Relaxed structures: C2/m As2Te3(201) on P-4m2 InGaSb2(001) [zincblende (100)]

3 cells of As2Te3(201) on 8 of InGaSb2(001), with [010] along [110]; the film is strained by +4.2% and −2.4% in the plane and −2.2% along its normal. The learned potential PET-MAD placed the film on the substrate, for up to three pairs of terminations. DFT then relaxed up to 6 Å on each side of the interface, with the rest of the substrate held and the rest of the film rigid, and the same atoms of each slab alone.

The interface (48 As, 32 Ga, 32 In, 64 Sb and 72 Te atoms), relaxed in r2SCAN+rVV10:
248
Lattice="-8.8893 -8.8893 0 4.4447 -13.3339 0 0 0 60.48" pbc="T T F"
Sb -2.221 -17.497 7.203
Ga -6.665 -15.554 7.191
Sb -2.216 -13.611 7.199
Sb -6.666 -13.052 7.203
Sb 2.224 -13.052 7.203
Ga -2.22 -11.11 7.191
Sb -6.661 -9.166 7.199
Sb 2.228 -9.166 7.199
Sb -2.221 -8.607 7.203
Ga -6.665 -6.665 7.191
Sb -2.216 -4.722 7.199
Ga -2.22 -2.22 7.191
In -4.445 -17.774 8.988
In -4.442 -13.331 8.985
In 0 -13.33 8.988
In -8.887 -8.886 8.985
In -4.445 -8.885 8.988
In 0.003 -8.886 8.985
In -4.442 -4.441 8.985
In 0 -4.441 8.988
Sb -4.439 -19.998 10.719
Sb -4.45 -15.552 10.72
Sb 0.005 -15.553 10.719
Sb -4.439 -11.109 10.719
Sb -0.005 -11.107 10.72
Sb -4.45 -6.663 10.72
Sb 0.005 -6.664 10.719
Sb -0.005 -2.218 10.72
Ga -2.222 -15.556 12.188
Ga -6.667 -11.112 12.188
Ga -2.222 -11.112 12.188
Ga 2.222 -11.112 12.188
Ga -6.667 -6.667 12.188
Ga -2.222 -6.667 12.188
Ga 2.222 -6.667 12.188
Ga -2.222 -2.222 12.188
Sb -2.222 -17.779 13.674
Sb -6.667 -13.334 13.674
Sb -2.222 -13.334 13.674
Sb 2.222 -13.334 13.674
Sb -6.667 -8.889 13.674
Sb -2.222 -8.889 13.674
Sb 2.222 -8.889 13.674
Sb -2.222 -4.445 13.674
In -4.445 -17.779 15.382
In -4.445 -13.334 15.382
In 0 -13.334 15.382
In -4.445 -8.889 15.382
In 0 -8.889 15.382
In -4.445 -4.445 15.382
In 0 -4.445 15.382
In 0 0 15.382
Sb -4.445 -20.001 17.089
Sb -4.445 -15.556 17.089
Sb 0 -15.556 17.089
Sb -4.445 -11.112 17.089
Sb 0 -11.112 17.089
Sb -4.445 -6.667 17.089
Sb 0 -6.667 17.089
Sb 0 -2.222 17.089
Ga -2.222 -15.556 18.576
Ga -6.667 -11.112 18.576
Ga -2.222 -11.112 18.576
Ga 2.222 -11.112 18.576
Ga -6.667 -6.667 18.576
Ga -2.222 -6.667 18.576
Ga 2.222 -6.667 18.576
Ga -2.222 -2.222 18.576
Sb -2.222 -17.779 20.062
Sb -6.667 -13.334 20.062
Sb -2.222 -13.334 20.062
Sb 2.222 -13.334 20.062
Sb -6.667 -8.889 20.062
Sb -2.222 -8.889 20.062
Sb 2.222 -8.889 20.062
Sb -2.222 -4.445 20.062
In -4.445 -17.779 21.77
In -4.445 -13.334 21.77
In 0 -13.334 21.77
In -4.445 -8.889 21.77
In 0 -8.889 21.77
In -4.445 -4.445 21.77
In 0 -4.445 21.77
In 0 0 21.77
Sb -4.445 -20.001 23.477
Sb -4.445 -15.556 23.477
Sb 0 -15.556 23.477
Sb -4.445 -11.112 23.477
Sb 0 -11.112 23.477
Sb -4.445 -6.667 23.477
Sb 0 -6.667 23.477
Sb 0 -2.222 23.477
Ga -2.222 -15.556 24.964
Ga -6.667 -11.112 24.964
Ga -2.222 -11.112 24.964
Ga 2.222 -11.112 24.964
Ga -6.667 -6.667 24.964
Ga -2.222 -6.667 24.964
Ga 2.222 -6.667 24.964
Ga -2.222 -2.222 24.964
Sb -2.209 -13.372 26.398
Sb -6.744 -13.327 26.447
Sb 2.299 -13.335 26.409
Sb -2.284 -8.871 26.392
Sb 2.274 -8.891 26.433
Sb -2.191 -17.764 26.491
Sb -6.719 -8.886 26.471
Sb -2.262 -4.445 26.46
In 0.06 -13.544 28.03
In -4.471 -13.116 28.04
In -0.027 -8.884 28.002
In -4.476 -8.708 28.144
In -4.434 -17.983 28.212
In -0.063 -4.44 28.214
In 0.015 -17.681 28.278
In 4.425 -13.345 28.272
Sb -0.423 -11.24 29.523
Sb -4.043 -15.462 29.616
Sb -4.015 -10.987 29.819
Sb 0.249 -6.774 29.843
Sb 0.582 -15.48 29.998
Sb -4.784 -6.576 30.01
Sb -0.206 -2.249 30.057
Sb -4.334 -20.05 30.151
Ga -6.533 -11.167 30.318
Ga 1.982 -10.977 30.306
Ga -2.262 -6.934 30.463
Ga -1.789 -15.172 31.031
Te -2.059 -12.495 32.13
Te -5.057 -15.357 32.278
Te 1.197 -9.371 32.446
Te -2.871 -8.393 32.792
As -2.744 -16.508 32.958
Te -6.098 -11.507 33.046
Te -0.005 -5.43 33.01
As -0.206 -13.837 33.713
Te -6.98 -7.509 33.718
Te -3.978 -4.535 33.681
Te -0.992 -1.597 33.747
As -4.058 -13.097 33.983
As 2.626 -11.005 33.955
As -1.158 -10.051 34.153
As 1.844 -7.353 34.596
As -1.971 -6.385 34.648
As -5.05 -9.42 34.937
As 0.913 -3.675 34.854
Te -2.096 -15.081 35.092
As -1.345 -19.062 35.443
As -4.267 -22.039 35.482
Te -5.261 -18.059 35.544
As 1.64 -16.087 35.473
Te 0.648 -12.072 35.502
Te -3.153 -11.198 35.89
Te -0.345 -8.253 36.034
Te -6.214 -14.231 36.185
Te -4.122 -7.4 36.629
Te -6.95 -10.306 36.702
Te -1.217 -4.483 36.701
Te -3.334 -20.043 37.929
Te -0.371 -17.079 37.929
Te 2.592 -14.116 37.929
Te -4.194 -16.197 38.565
Te -1.231 -13.234 38.565
Te 1.732 -10.271 38.565
As -6.116 -8.338 39.152
As -3.153 -5.375 39.152
As -0.19 -2.412 39.152
Te -5.124 -12.263 39.305
Te -2.161 -9.3 39.305
Te 0.802 -6.337 39.305
As -2.459 -17.916 39.82
As 0.504 -14.953 39.82
As 3.467 -11.99 39.82
As -3.191 -14.246 40.365
As -0.228 -11.283 40.365
As 2.735 -8.32 40.365
Te -7.948 -9.527 40.897
Te -4.985 -6.564 40.897
Te -2.022 -3.6 40.897
As -6.931 -13.454 41.049
As -3.968 -10.491 41.049
As -1.005 -7.527 41.049
Te -4.432 -18.939 41.624
Te -1.468 -15.976 41.624
Te 1.495 -13.013 41.624
Te -5.286 -15.105 42.269
Te -2.323 -12.142 42.269
Te 0.64 -9.179 42.269
Te -6.068 -11.383 43.485
Te -3.105 -8.419 43.485
Te -0.141 -5.456 43.485
Te -6.928 -7.537 44.121
Te -3.965 -4.574 44.121
Te -1.002 -1.611 44.121
As -4.405 -13.012 44.708
As -1.442 -10.049 44.708
As 1.521 -7.086 44.708
Te -3.414 -16.937 44.861
Te -0.451 -13.973 44.861
Te 2.513 -11.01 44.861
As -5.193 -9.256 45.376
As -2.23 -6.293 45.376
As 0.733 -3.33 45.376
As -4.444 -21.883 45.921
As -1.481 -18.92 45.921
As 1.483 -15.957 45.921
Te -6.237 -14.201 46.453
Te -3.274 -11.237 46.453
Te -0.311 -8.274 46.453
As -5.22 -18.128 46.605
As -2.257 -15.165 46.605
As 0.706 -12.201 46.605
Te -7.165 -10.279 47.18
Te -4.202 -7.316 47.18
Te -1.239 -4.353 47.18
Te -3.575 -19.779 47.825
Te -0.612 -16.816 47.825
Te 2.351 -13.853 47.825
Te -4.278 -16.111 49.085
Te -1.315 -13.148 49.085
Te 1.649 -10.185 49.085
Te -5.128 -12.318 49.673
Te -2.165 -9.354 49.673
Te 0.798 -6.391 49.673
As -2.633 -17.749 50.317
As 0.33 -14.786 50.317
As 3.293 -11.823 50.317
Te -6.089 -8.39 50.299
Te -3.126 -5.427 50.299
Te -0.162 -2.463 50.299
As -3.43 -14.012 50.965
As -0.467 -11.049 50.965
As 2.496 -8.086 50.965
As -7.091 -13.309 51.509
As -4.128 -10.346 51.509
As -1.165 -7.383 51.509
As -7.865 -9.576 51.979
As -4.902 -6.613 51.979
As -1.939 -3.65 51.979
Te -4.364 -18.995 52.06
Te -1.401 -16.032 52.06
Te 1.562 -13.069 52.06
Te -5.38 -15.016 52.793
Te -2.417 -12.053 52.793
Te 0.546 -9.09 52.793
Te -6.291 -11.153 53.318
Te -3.327 -8.19 53.318
Te -0.364 -5.227 53.318

The strained slab of C2/m As2Te3(201) alone (48 As and 72 Te atoms), relaxed in r2SCAN+rVV10:
120
Lattice="-8.8893 -8.8893 0 4.4447 -13.3339 0 0 0 34.56" pbc="T T F"
Te -5.035 -15.357 6.772
Te -2.072 -12.394 6.772
Te 0.891 -9.43 6.773
Te -6.019 -11.424 7.346
Te -3.056 -8.461 7.344
Te -0.093 -5.497 7.344
As -3.508 -16.883 8.189
As -0.545 -13.92 8.189
As 2.417 -10.956 8.19
Te -7.001 -7.477 8.163
Te -4.038 -4.515 8.164
Te -1.076 -1.552 8.164
As -4.278 -13.152 8.556
As -1.315 -10.188 8.556
As 1.648 -7.223 8.556
As -4.984 -9.474 9.158
As -2.02 -6.512 9.157
As 0.942 -3.548 9.158
As -4.291 -22.033 9.912
As -1.329 -19.069 9.912
Te -5.361 -17.992 9.877
As 1.634 -16.105 9.913
Te -2.398 -15.031 9.877
Te 0.564 -12.067 9.877
Te -6.215 -14.175 10.407
Te -3.252 -11.212 10.406
Te -0.288 -8.25 10.406
Te -7.072 -10.376 11.09
Te -4.109 -7.412 11.089
Te -1.147 -4.449 11.089
Te -3.341 -20.024 12.332
Te -0.378 -17.061 12.332
Te 2.585 -14.098 12.332
Te -4.201 -16.178 12.968
Te -1.238 -13.215 12.968
Te 1.725 -10.252 12.968
As -6.124 -8.32 13.556
As -3.161 -5.357 13.556
As -0.198 -2.393 13.556
Te -5.132 -12.244 13.709
Te -2.169 -9.281 13.709
Te 0.794 -6.318 13.709
As -2.467 -17.898 14.223
As 0.496 -14.934 14.223
As 3.459 -11.971 14.223
As -3.199 -14.227 14.768
As -0.236 -11.264 14.768
As 2.727 -8.301 14.768
Te -7.956 -9.508 15.3
Te -4.993 -6.545 15.3
Te -2.029 -3.582 15.3
As -6.939 -13.435 15.452
As -3.976 -10.472 15.452
As -1.012 -7.509 15.452
Te -4.439 -18.92 16.027
Te -1.476 -15.957 16.027
Te 1.487 -12.994 16.027
Te -5.293 -15.087 16.672
Te -2.33 -12.124 16.672
Te 0.633 -9.161 16.672
Te -6.075 -11.364 17.888
Te -3.112 -8.401 17.888
Te -0.149 -5.438 17.888
Te -6.935 -7.518 18.524
Te -3.972 -4.555 18.524
Te -1.009 -1.592 18.524
As -4.413 -12.993 19.112
As -1.45 -10.03 19.112
As 1.513 -7.067 19.112
Te -3.421 -16.918 19.264
Te -0.458 -13.955 19.264
Te 2.505 -10.992 19.264
As -5.201 -9.237 19.779
As -2.237 -6.274 19.779
As 0.726 -3.311 19.779
As -4.451 -21.864 20.324
As -1.488 -18.901 20.324
As 1.475 -15.938 20.324
Te -6.245 -14.182 20.856
Te -3.282 -11.219 20.856
Te -0.319 -8.256 20.856
As -5.228 -18.109 21.008
As -2.265 -15.146 21.008
As 0.698 -12.183 21.008
Te -7.173 -10.26 21.583
Te -4.21 -7.297 21.583
Te -1.247 -4.334 21.583
Te -3.583 -19.761 22.228
Te -0.619 -16.797 22.228
Te 2.344 -13.834 22.228
Te -4.285 -16.093 23.488
Te -1.322 -13.13 23.488
Te 1.641 -10.166 23.488
Te -5.136 -12.299 24.076
Te -2.173 -9.336 24.076
Te 0.79 -6.373 24.076
As -2.641 -17.73 24.72
As 0.323 -14.767 24.72
As 3.286 -11.804 24.72
Te -6.096 -8.371 24.703
Te -3.133 -5.408 24.703
Te -0.17 -2.445 24.703
As -3.438 -13.994 25.368
As -0.475 -11.03 25.368
As 2.488 -8.067 25.368
As -7.099 -13.29 25.912
As -4.136 -10.327 25.912
As -1.173 -7.364 25.912
As -7.873 -9.558 26.383
As -4.91 -6.595 26.383
As -1.947 -3.631 26.383
Te -4.371 -18.977 26.463
Te -1.408 -16.013 26.463
Te 1.555 -13.05 26.463
Te -5.387 -14.998 27.196
Te -2.424 -12.034 27.196
Te 0.539 -9.071 27.196
Te -6.298 -11.135 27.722
Te -3.335 -8.172 27.722
Te -0.372 -5.208 27.722
